Relaxed structures from a DFT study of a single Ru adatom on Ru(0001) with Ni in a quarter of its top layer

They can include metastable forms and reference structures, such as a clean host or a free molecule. Learned potentials proposed many of the starting structures, and made any amorphous part.

A clean slab (Ni4Ru60), relaxed in r2SCAN+rVV10 with the first 32 atoms held:
64
Lattice="10.7864 0 0 5.3932 9.3413 0 0 0 21.9" pbc="T T F"
Ru 0 0 2
Ru 2.697 0 2
Ru 5.393 0 2
Ru 8.09 0 2
Ru 1.348 2.335 2
Ru 4.045 2.335 2
Ru 6.742 2.335 2
Ru 9.438 2.335 2
Ru 2.697 4.671 2
Ru 5.393 4.671 2
Ru 8.09 4.671 2
Ru 10.786 4.671 2
Ru 4.045 7.006 2
Ru 6.742 7.006 2
Ru 9.438 7.006 2
Ru 12.135 7.006 2
Ru 2.697 1.557 4.127
Ru 5.393 1.557 4.127
Ru 8.09 1.557 4.127
Ru 10.786 1.557 4.127
Ru 4.045 3.892 4.127
Ru 6.742 3.892 4.127
Ru 9.438 3.892 4.127
Ru 12.135 3.892 4.127
Ru 5.393 6.228 4.127
Ru 8.09 6.228 4.127
Ru 10.786 6.228 4.127
Ru 13.483 6.228 4.127
Ru 6.742 8.563 4.127
Ru 9.438 8.563 4.127
Ru 12.135 8.563 4.127
Ru 14.831 8.563 4.127
Ru 0 0 6.23
Ru 2.697 0.028 6.241
Ru 5.393 0 6.23
Ru 8.09 0.028 6.241
Ru 1.373 2.321 6.241
Ru 4.02 2.321 6.241
Ru 6.766 2.321 6.241
Ru 9.414 2.321 6.241
Ru 2.697 4.671 6.23
Ru 5.393 4.699 6.241
Ru 8.09 4.671 6.23
Ru 10.786 4.699 6.241
Ru 4.069 6.992 6.241
Ru 6.717 6.992 6.241
Ru 9.463 6.992 6.241
Ru 12.11 6.992 6.241
Ni 2.697 1.557 8.287
Ru 5.393 1.577 8.282
Ni 8.09 1.557 8.287
Ru 10.786 1.577 8.282
Ru 4.062 3.882 8.282
Ru 6.724 3.882 8.282
Ru 9.456 3.882 8.282
Ru 12.117 3.882 8.282
Ni 5.393 6.228 8.287
Ru 8.09 6.248 8.282
Ni 10.786 6.228 8.287
Ru 13.483 6.248 8.282
Ru 6.759 8.553 8.282
Ru 9.421 8.553 8.282
Ru 12.152 8.553 8.282
Ru 14.814 8.553 8.282

A clean slab (Ni4Ru60), relaxed in PBEsol with the first 32 atoms held:
64
Lattice="10.7644 0 0 5.3822 9.3222 0 0 0 21.8553" pbc="T T F"
Ru 0 0 1.996
Ru 2.691 0 1.996
Ru 5.382 0 1.996
Ru 8.073 0 1.996
Ru 1.346 2.33 1.996
Ru 4.037 2.33 1.996
Ru 6.728 2.33 1.996
Ru 9.419 2.33 1.996
Ru 2.691 4.661 1.996
Ru 5.382 4.661 1.996
Ru 8.073 4.661 1.996
Ru 10.764 4.661 1.996
Ru 4.037 6.992 1.996
Ru 6.728 6.992 1.996
Ru 9.419 6.992 1.996
Ru 12.11 6.992 1.996
Ru 2.691 1.554 4.118
Ru 5.382 1.554 4.118
Ru 8.073 1.554 4.118
Ru 10.764 1.554 4.118
Ru 4.037 3.884 4.118
Ru 6.728 3.884 4.118
Ru 9.419 3.884 4.118
Ru 12.11 3.884 4.118
Ru 5.382 6.215 4.118
Ru 8.073 6.215 4.118
Ru 10.764 6.215 4.118
Ru 13.456 6.215 4.118
Ru 6.728 8.545 4.118
Ru 9.419 8.545 4.118
Ru 12.11 8.545 4.118
Ru 14.801 8.545 4.118
Ru 0 0 6.217
Ru 2.691 0.025 6.229
Ru 5.382 0 6.217
Ru 8.073 0.025 6.229
Ru 1.367 2.318 6.229
Ru 4.015 2.318 6.229
Ru 6.75 2.318 6.229
Ru 9.397 2.318 6.229
Ru 2.691 4.661 6.217
Ru 5.382 4.686 6.229
Ru 8.073 4.661 6.217
Ru 10.764 4.686 6.229
Ru 4.058 6.979 6.229
Ru 6.706 6.979 6.229
Ru 9.441 6.979 6.229
Ru 12.088 6.979 6.229
Ni 2.691 1.554 8.27
Ru 5.382 1.573 8.268
Ni 8.073 1.554 8.27
Ru 10.764 1.573 8.268
Ru 4.053 3.875 8.268
Ru 6.711 3.875 8.268
Ru 9.435 3.875 8.268
Ru 12.093 3.875 8.268
Ni 5.382 6.215 8.27
Ru 8.073 6.234 8.268
Ni 10.764 6.215 8.27
Ru 13.456 6.234 8.268
Ru 6.744 8.536 8.268
Ru 9.402 8.536 8.268
Ru 12.127 8.536 8.268
Ru 14.784 8.536 8.268

A clean slab (Ni4Ru60), relaxed in RPBE with the first 32 atoms held:
64
Lattice="10.9376 0 0 5.4688 9.4723 0 0 0 22.207" pbc="T T F"
Ru 0 0 2.028
Ru 2.734 0 2.028
Ru 5.469 0 2.028
Ru 8.203 0 2.028
Ru 1.367 2.368 2.028
Ru 4.102 2.368 2.028
Ru 6.836 2.368 2.028
Ru 9.57 2.368 2.028
Ru 2.734 4.736 2.028
Ru 5.469 4.736 2.028
Ru 8.203 4.736 2.028
Ru 10.938 4.736 2.028
Ru 4.102 7.104 2.028
Ru 6.836 7.104 2.028
Ru 9.57 7.104 2.028
Ru 12.305 7.104 2.028
Ru 2.734 1.579 4.184
Ru 5.469 1.579 4.184
Ru 8.203 1.579 4.184
Ru 10.938 1.579 4.184
Ru 4.102 3.947 4.184
Ru 6.836 3.947 4.184
Ru 9.57 3.947 4.184
Ru 12.305 3.947 4.184
Ru 5.469 6.315 4.184
Ru 8.203 6.315 4.184
Ru 10.938 6.315 4.184
Ru 13.672 6.315 4.184
Ru 6.836 8.683 4.184
Ru 9.57 8.683 4.184
Ru 12.305 8.683 4.184
Ru 15.039 8.683 4.184
Ru 0 0 6.316
Ru 2.734 0.028 6.326
Ru 5.469 0 6.316
Ru 8.203 0.028 6.326
Ru 1.391 2.354 6.326
Ru 4.078 2.354 6.326
Ru 6.86 2.354 6.326
Ru 9.547 2.354 6.326
Ru 2.734 4.736 6.316
Ru 8.203 4.736 6.316
Ru 5.469 4.764 6.326
Ru 10.938 4.764 6.326
Ru 4.125 7.09 6.326
Ru 6.812 7.09 6.326
Ru 9.594 7.09 6.326
Ru 12.281 7.09 6.326
Ni 2.734 1.579 8.415
Ru 5.469 1.6 8.396
Ni 8.203 1.579 8.415
Ru 10.938 1.6 8.396
Ru 4.12 3.936 8.396
Ru 6.817 3.936 8.396
Ru 9.589 3.936 8.396
Ru 12.286 3.936 8.396
Ni 5.469 6.315 8.415
Ru 8.203 6.337 8.396
Ni 10.938 6.315 8.415
Ru 13.672 6.337 8.396
Ru 6.855 8.672 8.396
Ru 9.552 8.672 8.396
Ru 12.324 8.672 8.396
Ru 15.02 8.672 8.396
